Relaxed structures: Rh(111) on ZrO2(100) (polar orthorhombic hafnia structure)

The metal film is strained to fit the substrate, and the learned potential PET-MAD placed it. DFT then relaxed the substrate's upper half and the film's two nearest planes, with the rest of the film rigid.

The substrate's slab alone (64 O and 32 Zr atoms), relaxed in r2SCAN+rVV10:
96
Lattice="5.0613 5.0843 0 -10.1227 10.1686 0 0 0 29.4579" pbc="T T F"
O 0.03 1.287 5.5
O -5.031 6.371 5.5
O 0.03 6.371 5.5
O -5.031 11.456 5.5
O -2.561 4.002 5.714
O 2.501 4.002 5.714
O -7.622 9.087 5.714
O -2.561 9.087 5.714
Zr 1.214 2.564 6.45
Zr -3.847 7.648 6.45
Zr 1.214 7.648 6.45
Zr -3.847 12.732 6.45
Zr -1.223 5.182 6.616
Zr 3.838 5.182 6.616
Zr -6.284 10.267 6.616
Zr -1.223 10.267 6.616
O -2.308 6.746 7.29
O 2.753 6.746 7.29
O -7.369 11.83 7.29
O -2.308 11.83 7.29
O 0.113 3.856 7.591
O -4.948 8.941 7.591
O 0.113 8.941 7.591
O -4.948 14.025 7.591
O 0.116 1.322 8.09
O -4.946 6.407 8.09
O 0.116 6.407 8.09
O -4.946 11.491 8.09
O -2.267 4.3 8.458
O 2.794 4.3 8.458
O -7.329 9.384 8.458
O -2.267 9.384 8.458
Zr -1.218 2.582 9.055
Zr -6.279 7.666 9.055
Zr -1.218 7.666 9.055
Zr -6.279 12.751 9.055
Zr -3.897 5.119 9.337
Zr 1.164 5.119 9.337
Zr -8.959 10.203 9.337
Zr -3.897 10.203 9.337
O -2.884 6.916 9.902
O 2.177 6.916 9.902
O -7.946 12 9.902
O -2.885 12 9.902
O -0.193 3.813 10.425
O -5.254 8.898 10.425
O -0.193 8.898 10.425
O -5.254 13.982 10.425
O -0.193 1.271 10.615
O -5.254 6.356 10.615
O -0.193 6.356 10.615
O -5.254 11.44 10.615
O -2.868 4.337 11.105
O 2.193 4.337 11.105
O -7.93 9.421 11.105
O -2.869 9.421 11.105
Zr 1.165 2.571 11.699
Zr -3.896 7.655 11.699
Zr 1.165 7.655 11.699
Zr -3.897 12.74 11.699
Zr -1.221 5.112 11.976
Zr 3.84 5.112 11.976
Zr -6.282 10.197 11.976
Zr -1.221 10.197 11.976
O -2.277 6.817 12.58
O 2.784 6.817 12.58
O -7.338 11.902 12.58
O -2.277 11.902 12.58
O 0.116 3.861 12.944
O -4.945 8.946 12.944
O 0.116 8.946 12.944
O -4.945 14.03 12.944
O 0.108 1.308 13.447
O -4.953 6.393 13.447
O 0.109 6.393 13.447
O -4.953 11.477 13.447
O -2.315 4.185 13.733
O 2.746 4.185 13.733
O -7.377 9.27 13.733
O -2.315 9.27 13.733
Zr -1.225 2.631 14.419
Zr -6.286 7.715 14.419
Zr -1.225 7.715 14.419
Zr -6.286 12.799 14.419
Zr -3.847 5.098 14.579
Zr 1.214 5.098 14.579
Zr -8.909 10.182 14.579
Zr -3.847 10.182 14.579
O -2.559 6.532 15.32
O 2.502 6.532 15.32
O -7.62 11.616 15.32
O -2.559 11.616 15.32
O 0.027 3.823 15.531
O -5.034 8.908 15.531
O 0.027 8.908 15.531
O -5.034 13.992 15.531

The strained film alone (68 Rh atoms), relaxed in r2SCAN+rVV10:
68
Lattice="5.0613 5.0843 0 -10.1227 10.1686 0 0 0 29.4579" pbc="T T F"
Rh -0.202 1.211 17.661
Rh -1.691 3.305 17.661
Rh 0.989 3.604 17.661
Rh 3.668 3.903 17.661
Rh -3.179 5.398 17.661
Rh -0.5 5.697 17.661
Rh 2.18 5.997 17.661
Rh -4.668 7.492 17.661
Rh -1.988 7.791 17.661
Rh 0.691 8.09 17.661
Rh -8.836 9.286 17.661
Rh -6.157 9.585 17.661
Rh -3.477 9.885 17.661
Rh -0.798 10.184 17.661
Rh -7.645 11.679 17.661
Rh -4.966 11.978 17.661
Rh -2.286 12.277 17.661
Rh -1.623 1.78 19.839
Rh 1.057 2.079 19.839
Rh -3.111 3.873 19.839
Rh -0.432 4.172 19.839
Rh 2.248 4.472 19.839
Rh -4.6 5.967 19.839
Rh -1.92 6.266 19.839
Rh 0.759 6.565 19.839
Rh -6.088 8.06 19.839
Rh -3.409 8.36 19.839
Rh -0.729 8.659 19.839
Rh -7.577 10.154 19.839
Rh -4.898 10.453 19.839
Rh -2.218 10.752 19.839
Rh -6.386 12.547 19.839
Rh -3.707 12.846 19.839
Rh -5.195 14.939 19.839
Rh -0.36 2.65 22.011
Rh 2.32 2.949 22.011
Rh -1.848 4.743 22.011
Rh 0.831 5.042 22.011
Rh 3.511 5.341 22.011
Rh -6.016 6.538 22.011
Rh -3.337 6.837 22.011
Rh -0.657 7.136 22.011
Rh 2.022 7.435 22.011
Rh -7.505 8.631 22.011
Rh -4.826 8.93 22.011
Rh -2.146 9.229 22.011
Rh 0.533 9.528 22.011
Rh -8.994 10.725 22.011
Rh -6.314 11.024 22.011
Rh -3.635 11.323 22.011
Rh -5.123 13.416 22.011
Rh -0.26 1.154 24.198
Rh -1.749 3.248 24.198
Rh 0.93 3.547 24.198
Rh 3.61 3.846 24.198
Rh -3.238 5.341 24.198
Rh -0.558 5.64 24.198
Rh 2.121 5.939 24.198
Rh -4.726 7.435 24.198
Rh -2.047 7.734 24.198
Rh 0.633 8.033 24.198
Rh -8.895 9.229 24.198
Rh -6.215 9.528 24.198
Rh -3.535 9.828 24.198
Rh -0.856 10.127 24.198
Rh -7.704 11.622 24.198
Rh -5.024 11.921 24.198
Rh -2.345 12.22 24.198
